Relaxed structures from a DFT study of an adlayer of atomic N on Si-terminated hexagonal MoSi2(10-11)

They can include metastable forms and reference structures, such as a clean host or a free molecule. Learned potentials proposed many of the starting structures, and made any amorphous part.

A slab (Mo18N15Si42), relaxed in rev-vdW-DF2 with the first 27 atoms held:
75
Lattice="10.3614 0 0 -1.1248 10.3002 0 0 0 22.5" pbc="T T F"
Si 4.466 0.665 6
Si 9.451 2.389 6.018
Si 7.545 4.098 6
Si 2.169 5.822 6.018
Si 0.262 7.532 6
Si 5.248 9.255 6.018
Si 1.502 1.751 6.596
Si 4.58 5.184 6.596
Si 7.659 8.617 6.596
Si 7.383 1.099 7.139
Mo 5.476 2.832 7.148
Si 0.1 4.532 7.139
Mo 8.555 6.265 7.148
Si 3.179 7.965 7.139
Mo 1.273 9.699 7.148
Mo 9.818 0.487 7.717
Mo 2.536 3.92 7.717
Mo 5.614 7.354 7.717
Si 3.408 1.566 8.296
Mo 8.417 3.292 8.287
Si 6.487 4.999 8.296
Mo 1.134 6.726 8.287
Si -0.796 8.433 8.296
Mo 4.213 10.159 8.287
Si 0.491 2.657 8.839
Si 3.57 6.09 8.839
Si 6.649 9.524 8.839
Si 1.377 0.41 9.424
Si 6.351 2.11 9.379
Si 4.456 3.844 9.424
Si 9.43 5.544 9.379
Si 7.535 7.277 9.424
Si 2.147 8.978 9.379
Si 8.74 1.458 10.141
Si 1.457 4.892 10.141
Si 4.536 8.325 10.141
Si 4.187 0.7 10.538
Mo 2.453 2.545 10.486
Si 7.266 4.133 10.538
Mo 5.532 5.978 10.486
Si -0.016 7.566 10.538
Mo 8.611 9.412 10.486
Mo 6.606 0.245 10.997
Mo 9.684 3.679 10.996
Mo 2.402 7.112 10.996
Mo 5.325 2.922 11.673
Mo 8.405 6.356 11.673
Mo 1.122 9.789 11.674
N 3.331 3.428 12.458
N 6.41 6.862 12.458
N -0.872 10.295 12.458
Si -0.164 1.72 12.593
Si 2.916 5.154 12.592
Si 5.995 8.587 12.593
Si 4.793 0.029 12.995
N 6.06 1.191 12.998
Si 2.493 2.015 13.034
Si 7.873 3.462 12.995
N 9.139 4.624 12.998
Si 5.573 5.448 13.034
Si 0.59 6.896 12.994
N 1.857 8.058 12.998
Si 8.651 8.881 13.034
Si 7.703 0.623 13.18
Si 0.42 4.056 13.181
Si 3.499 7.49 13.181
N 3.255 0.565 13.473
N 8.643 1.969 13.533
N 6.335 3.998 13.472
N 1.36 5.402 13.532
N 9.414 7.431 13.472
N 4.439 8.836 13.532
N 0.982 2.488 13.768
N 4.062 5.922 13.768
N 7.141 9.355 13.769

A slab (Mo18N15Si42), relaxed in rev-vdW-DF2 with the first 27 atoms held:
75
Lattice="10.3614 0 0 -1.1248 10.3002 0 0 0 22.5" pbc="T T F"
Si 4.466 0.665 6
Si 9.451 2.389 6.018
Si 7.545 4.098 6
Si 2.169 5.822 6.018
Si 0.262 7.532 6
Si 5.248 9.255 6.018
Si 1.502 1.751 6.596
Si 4.58 5.184 6.596
Si 7.659 8.617 6.596
Si 7.383 1.099 7.139
Mo 5.476 2.832 7.148
Si 0.1 4.532 7.139
Mo 8.555 6.265 7.148
Si 3.179 7.965 7.139
Mo 1.273 9.699 7.148
Mo 9.818 0.487 7.717
Mo 2.536 3.92 7.717
Mo 5.614 7.354 7.717
Si 3.408 1.566 8.296
Mo 8.417 3.292 8.287
Si 6.487 4.999 8.296
Mo 1.134 6.726 8.287
Si -0.796 8.433 8.296
Mo 4.213 10.159 8.287
Si 0.491 2.657 8.839
Si 3.57 6.09 8.839
Si 6.649 9.524 8.839
Si 1.392 0.347 9.312
Si 6.323 2.084 9.38
Si 4.422 3.765 9.43
Si 9.433 5.575 9.397
Si 2.17 8.987 9.397
Si 7.506 7.2 9.474
Si 8.739 1.391 9.941
Si 1.498 4.944 10.03
Si 4.586 8.277 10.065
Si 4.269 0.71 10.531
Si 7.346 4.041 10.517
Mo 2.369 2.582 10.63
Mo 5.519 5.822 10.563
Si 0.031 7.595 10.604
Mo 8.526 9.317 10.616
Mo 6.737 0.193 10.99
Mo 9.808 3.628 10.95
Mo 2.441 7.169 11.13
Si 0.077 1.279 11.67
Mo 5.345 2.686 11.668
Mo 0.953 10.071 11.694
Mo 8.472 6.121 11.826
Si 3.161 4.687 11.987
Si 6.633 8.464 12.033
N 6.536 6.79 12.307
N 4.849 4.621 12.439
N -0.072 4.954 12.621
Si 3.775 9.955 12.736
N 7.118 1.774 12.827
Si 8.025 3.233 12.768
Si 0.618 6.536 12.797
N 9.698 2.466 12.921
Si 2.885 1.991 13.049
N 3.065 8.413 12.968
N 5.491 9.507 13.04
N 2.367 5.951 13.088
N 4.375 1.204 13.325
Si 0.678 3.518 13.266
Si 9.164 9.01 13.301
N 0.384 9.765 13.393
N 7.492 4.701 13.451
Si 5.963 5.569 13.453
N -0.77 7.313 13.479
Si 7.79 0.364 13.559
Si 3.634 7.01 13.727
N 2.013 2.994 14.097
N 7.984 9.905 14.151
N 4.954 6.438 14.5

A slab (Mo18N16Si42), relaxed in rev-vdW-DF2 with the first 27 atoms held:
76
Lattice="10.3614 0 0 -1.1248 10.3002 0 0 0 22.5" pbc="T T F"
Si 4.466 0.665 6
Si 9.451 2.389 6.018
Si 7.545 4.098 6
Si 2.169 5.822 6.018
Si 0.262 7.532 6
Si 5.248 9.255 6.018
Si 1.502 1.751 6.596
Si 4.58 5.184 6.596
Si 7.659 8.617 6.596
Si 7.383 1.099 7.139
Mo 5.476 2.832 7.148
Si 0.1 4.532 7.139
Mo 8.555 6.265 7.148
Si 3.179 7.965 7.139
Mo 1.273 9.699 7.148
Mo 9.818 0.487 7.717
Mo 2.536 3.92 7.717
Mo 5.614 7.354 7.717
Si 3.408 1.566 8.296
Mo 8.417 3.292 8.287
Si 6.487 4.999 8.296
Mo 1.134 6.726 8.287
Si -0.796 8.433 8.296
Mo 4.213 10.159 8.287
Si 0.491 2.657 8.839
Si 3.57 6.09 8.839
Si 6.649 9.524 8.839
Si 9.398 5.56 9.328
Si 1.404 0.353 9.377
Si 4.419 3.803 9.359
Si 7.484 7.234 9.357
Si 2.201 8.965 9.37
Si 6.355 2.142 9.455
Si 1.485 4.902 9.97
Si 8.733 1.389 10.055
Si 4.611 8.399 10.168
Si 0.163 7.617 10.469
Mo 8.633 9.312 10.496
Si 4.241 0.758 10.61
Mo 2.284 2.546 10.581
Mo 5.424 5.997 10.573
Si 7.286 4.159 10.69
Mo 9.709 3.704 11.007
Mo 6.703 0.29 11.101
Mo 2.485 7.169 11.139
Mo 8.501 6.514 11.564
Mo 1.164 9.718 11.613
Mo 5.094 3.058 11.714
Si 0.391 1.472 11.887
Si 2.603 4.609 12.044
N -0.41 5.288 12.063
N 7.705 8.355 12.17
N 4.326 4.897 12.319
Si 6.118 7.715 12.381
N -0.752 10.112 12.38
N 7.601 1.256 12.809
Si 0.707 6.365 12.91
Si 3.464 8.94 12.857
Si 8.31 2.828 13.008
N 5.249 9.228 12.985
N -0.27 2.628 13.114
N 4.81 2.147 13.277
N 3.275 7.306 13.329
Si 4.491 6.181 13.418
Si 8.862 8.86 13.445
Si 7.318 5.452 13.47
N -0.536 7.434 13.46
N 2.283 10.007 13.474
N 1.669 4.924 13.578
Si 3.371 1.381 13.737
Si 1.288 3.236 13.677
Si 6.556 10.166 13.755
N 6.058 6.565 13.949
N 7.496 3.906 14.011
N 2.178 2.163 14.552
N 7.826 9.551 14.583

A slab (Mo18N16Si42), relaxed in rev-vdW-DF2 with the first 27 atoms held:
76
Lattice="10.3614 0 0 -1.1248 10.3002 0 0 0 22.5" pbc="T T F"
Si 4.466 0.665 6
Si 9.451 2.389 6.018
Si 7.545 4.098 6
Si 2.169 5.822 6.018
Si 0.262 7.532 6
Si 5.248 9.255 6.018
Si 1.502 1.751 6.596
Si 4.58 5.184 6.596
Si 7.659 8.617 6.596
Si 7.383 1.099 7.139
Mo 5.476 2.832 7.148
Si 0.1 4.532 7.139
Mo 8.555 6.265 7.148
Si 3.179 7.965 7.139
Mo 1.273 9.699 7.148
Mo 9.818 0.487 7.717
Mo 2.536 3.92 7.717
Mo 5.614 7.354 7.717
Si 3.408 1.566 8.296
Mo 8.417 3.292 8.287
Si 6.487 4.999 8.296
Mo 1.134 6.726 8.287
Si -0.796 8.433 8.296
Mo 4.213 10.159 8.287
Si 0.491 2.657 8.839
Si 3.57 6.09 8.839
Si 6.649 9.524 8.839
Si 1.367 0.367 9.391
Si 4.428 3.791 9.363
Si 9.451 5.545 9.368
Si 7.516 7.187 9.414
Si 2.127 8.962 9.354
Si 6.351 2.161 9.452
Si 1.523 4.878 10.021
Si 4.527 8.35 9.964
Si 8.748 1.386 10.056
Si 0.18 7.557 10.47
Mo 8.59 9.281 10.514
Si 4.231 0.669 10.599
Mo 2.326 2.456 10.624
Mo 5.489 6.003 10.615
Si 7.314 4.17 10.679
Mo 9.764 3.638 10.98
Mo 2.587 7.078 11.011
Mo 6.672 0.264 11.072
Mo 1.069 9.663 11.539
Mo 5.05 3.16 11.728
Mo 8.706 6.409 11.693
Si 6.135 8.163 11.8
Si 3.2 4.876 12.065
Si 0.385 1.531 12.165
N 7.78 8.161 12.251
N -0.26 5.167 12.419
N -0.817 10.148 12.355
N 4.979 5.153 12.681
Si 3.408 9.162 12.71
N 7.397 1.363 12.826
Si 0.965 6.474 12.808
N 1.799 2.305 12.939
Si 8.057 2.94 12.934
N 5.236 9.311 12.961
N 9.782 2.696 13.126
Si 0.808 3.841 13.147
Si 3.323 1.554 13.193
N 3.23 7.526 13.214
N -0.3 7.587 13.293
Si 8.886 8.885 13.42
N 2.229 10.191 13.401
N 4.616 2.55 13.465
N 2.01 5.043 13.452
Si 4.708 6.768 13.466
Si 6.533 10.261 13.731
N 7.524 4.099 14.008
Si 6.243 5.075 14.004
N 7.842 9.66 14.503
N 5.779 6.503 14.739

A slab (Mo18N16Si42), relaxed in rev-vdW-DF2 with the first 27 atoms held:
76
Lattice="10.3614 0 0 -1.1248 10.3002 0 0 0 22.5" pbc="T T F"
Si 4.466 0.665 6
Si 9.451 2.389 6.018
Si 7.545 4.098 6
Si 2.169 5.822 6.018
Si 0.262 7.532 6
Si 5.248 9.255 6.018
Si 1.502 1.751 6.596
Si 4.58 5.184 6.596
Si 7.659 8.617 6.596
Si 7.383 1.099 7.139
Mo 5.476 2.832 7.148
Si 0.1 4.532 7.139
Mo 8.555 6.265 7.148
Si 3.179 7.965 7.139
Mo 1.273 9.699 7.148
Mo 9.818 0.487 7.717
Mo 2.536 3.92 7.717
Mo 5.614 7.354 7.717
Si 3.408 1.566 8.296
Mo 8.417 3.292 8.287
Si 6.487 4.999 8.296
Mo 1.134 6.726 8.287
Si -0.796 8.433 8.296
Mo 4.213 10.159 8.287
Si 0.491 2.657 8.839
Si 3.57 6.09 8.839
Si 6.649 9.524 8.839
Si 9.462 5.587 9.341
Si 1.397 0.37 9.372
Si 6.341 2.157 9.355
Si 7.504 7.224 9.366
Si 2.126 8.905 9.383
Si 4.45 3.84 9.467
Si 4.507 8.335 10.005
Si 8.724 1.416 10.059
Si 1.584 4.899 10.141
Si 4.218 0.644 10.534
Si 0.205 7.591 10.511
Mo 8.612 9.353 10.477
Mo 2.333 2.444 10.558
Mo 5.473 6.058 10.566
Si 7.236 4.221 10.668
Mo 6.641 0.323 11.013
Mo 9.676 3.765 11.015
Mo 2.555 6.989 11.206
Mo 5.285 2.732 11.613
Mo 8.541 6.557 11.596
Mo 1.106 9.737 11.591
Si 0.284 1.59 11.921
Si 6.007 8.127 11.907
N -0.47 5.326 12.192
N 7.676 8.343 12.157
N -0.832 10.219 12.316
N 3.371 3.008 12.43
Si 3.089 4.783 12.648
N 7.09 1.676 12.768
Si 3.336 9.182 12.832
Si 8.105 3.099 12.949
Si 0.721 6.398 12.917
N 5.145 9.473 12.868
N 9.863 2.752 13.127
N 4.784 5.053 13.146
N -0.507 7.627 13.308
N 3.468 0.111 13.444
Si 2.775 1.63 13.361
N 3.284 7.56 13.379
Si 8.755 9.015 13.375
Si 4.802 6.817 13.512
Si 7.49 0.201 13.614
N 1.61 4.978 13.754
Si 0.874 3.445 14.006
N 7.546 4.141 14.117
Si 6.262 5.127 14.186
N 7.713 9.95 14.348
N 1.774 2.182 14.55
N 6.034 6.71 14.681
